Relaxed structures: P63/mmc WSe2(0001) on Pnma BaSi2O5(100)

7 cells of WSe2(0001) on 2 of BaSi2O5(100), with [1-540] along [01-1]; the film is strained by +5.0% and +1.3% in the plane and −1.1% along its normal. The learned potential PET-MAD placed the film on the substrate, for up to three pairs of terminations. DFT then relaxed up to 6 Å on each side of the interface, with the rest of the substrate held and the rest of the film rigid, and the same atoms of each slab alone.

The interface (12 Ba, 60 O, 56 Se, 24 Si and 28 W atoms), relaxed in r2SCAN+rVV10:
180
Lattice="4.5807 7.658 0 -4.5807 7.658 0 0 0 57.6" pbc="T T F"
Ba -1.319 9.575 6.503
Ba 3.262 9.575 6.503
O -3.397 8.065 6.849
O 1.184 8.065 6.849
O 1.185 3.424 6.851
O 1.185 11.082 6.851
O 0.204 5.745 7.823
O 0.204 13.403 7.823
Si 0.653 4.213 8.106
Si -3.927 7.277 8.105
Si 0.653 7.277 8.105
Si 0.653 11.871 8.106
O -0.703 3.428 8.632
O -0.7 8.063 8.633
O 3.881 8.063 8.633
O -0.703 11.086 8.632
O 1.588 4.273 9.457
O -2.988 7.214 9.453
O 1.592 7.214 9.453
O 1.588 11.931 9.457
Si -1.661 3.472 9.957
Si -1.66 8.017 9.957
Si 2.921 8.017 9.957
Si -1.661 11.13 9.957
O -2.103 9.573 10.236
O 2.478 9.573 10.236
O -1.083 4.107 11.277
O -1.083 7.38 11.277
O 3.498 7.38 11.277
O -1.083 11.765 11.277
Ba 0.996 5.744 11.847
Ba 0.996 13.401 11.847
Ba -0.996 1.914 13.023
Ba -0.996 9.572 13.023
O 1.083 3.551 13.593
O -3.498 7.936 13.593
O 1.083 7.936 13.593
O 1.083 11.209 13.593
O -2.433 5.744 14.614
O 2.148 5.744 14.614
Si 1.669 4.201 14.908
Si -2.912 7.286 14.908
Si 1.669 7.286 14.908
Si 1.669 11.859 14.908
O -1.591 3.376 15.405
O -1.591 8.111 15.405
O 2.99 8.111 15.405
O -1.591 11.034 15.405
O 0.7 4.282 16.224
O -3.881 7.205 16.224
O 0.7 7.205 16.224
O 0.7 11.94 16.224
Si -0.622 3.457 16.721
Si -0.622 8.03 16.721
Si 3.959 8.03 16.721
Si -0.622 11.115 16.721
O -0.142 1.914 17.015
O -0.142 9.572 17.015
O -1.207 4.107 18.036
O -1.207 7.38 18.036
O 3.373 7.38 18.036
O -1.207 11.765 18.036
Ba -3.287 5.743 18.606
Ba 1.294 5.744 18.606
Ba -1.294 9.572 19.782
Ba 3.287 9.572 19.782
O 1.174 3.544 20.341
O -3.403 7.946 20.339
O 1.183 7.938 20.34
O 1.183 11.207 20.343
O 0.156 5.744 21.399
O 0.162 13.406 21.396
Si 0.609 4.186 21.668
Si -3.967 7.305 21.666
Si 0.616 7.299 21.667
Si 0.614 11.849 21.667
O -0.711 3.376 22.183
O -0.701 8.118 22.177
O 3.874 8.115 22.18
O -0.709 11.037 22.173
O 1.586 4.242 22.977
O 1.59 7.238 22.978
O -2.989 7.251 22.975
O 1.584 11.906 22.982
Si -1.662 3.438 23.521
Si 2.925 8.048 23.52
Si -1.65 8.054 23.515
Si -1.651 11.102 23.516
O -2.125 9.577 23.806
O 2.441 9.571 23.801
O -1.129 4.213 24.789
O -1.117 7.274 24.779
O 3.464 7.274 24.785
O -1.115 11.883 24.777
Ba 0.95 5.733 25.088
Ba 0.971 13.421 25.096
Se 0.341 0.586 28.144
Se -0.968 9.334 28.136
Se 2.3 10.432 28.14
Se 0.986 3.857 28.163
Se -1.621 6.051 28.159
Se 1.648 7.165 28.175
Se -0.334 12.607 28.18
W -0.97 4.217 29.786
W 2.3 5.319 29.795
W -3.581 6.416 29.788
W -0.315 7.517 29.787
W 2.973 8.612 29.782
W -2.915 9.687 29.78
W 0.348 10.774 29.787
Se 0.341 0.586 31.415
Se 0.988 3.858 31.415
Se -1.627 6.054 31.415
Se 1.646 7.158 31.416
Se -0.973 9.335 31.421
Se 2.3 10.428 31.42
Se -0.319 12.615 31.416
Se -0.935 4.208 34.65
Se 2.337 5.302 34.65
Se -3.553 6.396 34.65
Se -0.281 7.49 34.65
Se 2.991 8.584 34.65
Se -2.898 9.678 34.65
Se 0.373 10.772 34.65
W 1.019 3.85 36.283
W -1.598 6.038 36.283
W 1.674 7.132 36.283
W -4.216 8.226 36.283
W -0.944 9.32 36.283
W 2.328 10.414 36.283
W -0.289 12.602 36.283
Se -0.937 4.209 37.916
Se 2.335 5.303 37.916
Se -3.554 6.397 37.916
Se -0.282 7.491 37.916
Se 2.99 8.585 37.916
Se -2.9 9.679 37.916
Se 0.372 10.773 37.916
Se 1.013 3.85 41.12
Se -1.605 6.038 41.12
Se 1.667 7.132 41.12
Se -4.222 8.226 41.12
Se -0.95 9.32 41.12
Se 2.322 10.414 41.12
Se -0.296 12.602 41.12
W -0.941 4.208 42.752
W 2.331 5.302 42.752
W -3.559 6.396 42.752
W -0.287 7.49 42.752
W 2.985 8.584 42.752
W -2.904 9.678 42.752
W 0.367 10.772 42.752
Se 1.014 3.849 44.383
Se -1.604 6.037 44.383
Se 1.668 7.131 44.383
Se -4.221 8.225 44.383
Se -0.949 9.319 44.383
Se 2.323 10.413 44.383
Se -0.295 12.601 44.383
Se -0.898 4.193 47.722
Se 2.374 5.287 47.722
Se -3.515 6.381 47.722
Se -0.243 7.475 47.722
Se 3.029 8.569 47.722
Se -2.861 9.663 47.722
Se 0.411 10.757 47.722
W 1.055 3.834 49.35
W -1.562 6.022 49.35
W 1.71 7.116 49.35
W -4.18 8.21 49.35
W -0.908 9.304 49.35
W 2.364 10.398 49.35
W -0.253 12.586 49.35
Se -0.898 4.192 50.981
Se 2.374 5.286 50.981
Se -3.516 6.38 50.981
Se -0.244 7.474 50.981
Se 3.028 8.568 50.981
Se -2.861 9.662 50.981
Se 0.41 10.756 50.981

The strained slab of P63/mmc WSe2(0001) alone (56 Se and 28 W atoms), relaxed in r2SCAN+rVV10:
84
Lattice="4.5807 7.658 0 -4.5807 7.658 0 0 0 36" pbc="T T F"
Se 1.016 3.882 6.565
Se -1.601 6.07 6.565
Se 1.671 7.164 6.565
Se -4.219 8.258 6.565
Se -0.947 9.352 6.565
Se 2.325 10.446 6.565
Se -0.293 12.634 6.565
W -0.937 4.24 8.194
W 2.335 5.334 8.194
W -3.555 6.428 8.194
W -0.283 7.522 8.194
W 2.989 8.616 8.194
W -2.9 9.71 8.194
W 0.371 10.804 8.194
Se 1.017 3.881 9.825
Se -1.601 6.069 9.825
Se 1.671 7.163 9.825
Se -4.218 8.257 9.825
Se -0.947 9.351 9.826
Se 2.325 10.445 9.825
Se -0.292 12.633 9.825
Se -0.893 4.207 13.136
Se 2.379 5.301 13.136
Se -3.51 6.395 13.136
Se -0.238 7.489 13.136
Se 3.034 8.583 13.136
Se -2.856 9.677 13.136
Se 0.416 10.771 13.136
W 1.062 3.849 14.768
W -1.555 6.037 14.768
W 1.716 7.131 14.768
W -4.173 8.225 14.768
W -0.901 9.319 14.768
W 2.371 10.413 14.768
W -0.247 12.601 14.768
Se -0.894 4.207 16.402
Se 2.378 5.301 16.402
Se -3.511 6.395 16.402
Se -0.24 7.489 16.402
Se 3.032 8.583 16.402
Se -2.857 9.677 16.402
Se 0.415 10.771 16.402
Se 1.056 3.849 19.605
Se -1.562 6.037 19.605
Se 1.71 7.13 19.605
Se -4.179 8.224 19.605
Se -0.908 9.318 19.605
Se 2.364 10.412 19.605
Se -0.253 12.6 19.605
W -0.899 4.207 21.237
W 2.373 5.301 21.237
W -3.516 6.395 21.237
W -0.244 7.489 21.237
W 3.028 8.583 21.237
W -2.862 9.677 21.237
W 0.41 10.771 21.237
Se 1.057 3.848 22.869
Se -1.561 6.036 22.869
Se 1.711 7.13 22.869
Se -4.178 8.224 22.869
Se -0.907 9.318 22.869
Se 2.365 10.412 22.869
Se -0.252 12.6 22.869
Se -0.855 4.191 26.207
Se 2.417 5.285 26.207
Se -3.473 6.379 26.207
Se -0.201 7.473 26.207
Se 3.071 8.567 26.207
Se -2.818 9.661 26.207
Se 0.454 10.755 26.207
W 1.098 3.833 27.835
W -1.52 6.021 27.835
W 1.752 7.115 27.835
W -4.137 8.209 27.835
W -0.865 9.303 27.835
W 2.407 10.397 27.835
W -0.211 12.585 27.835
Se -0.856 4.191 29.466
Se 2.416 5.285 29.466
Se -3.473 6.379 29.466
Se -0.201 7.473 29.466
Se 3.071 8.567 29.466
Se -2.819 9.661 29.466
Se 0.453 10.755 29.466
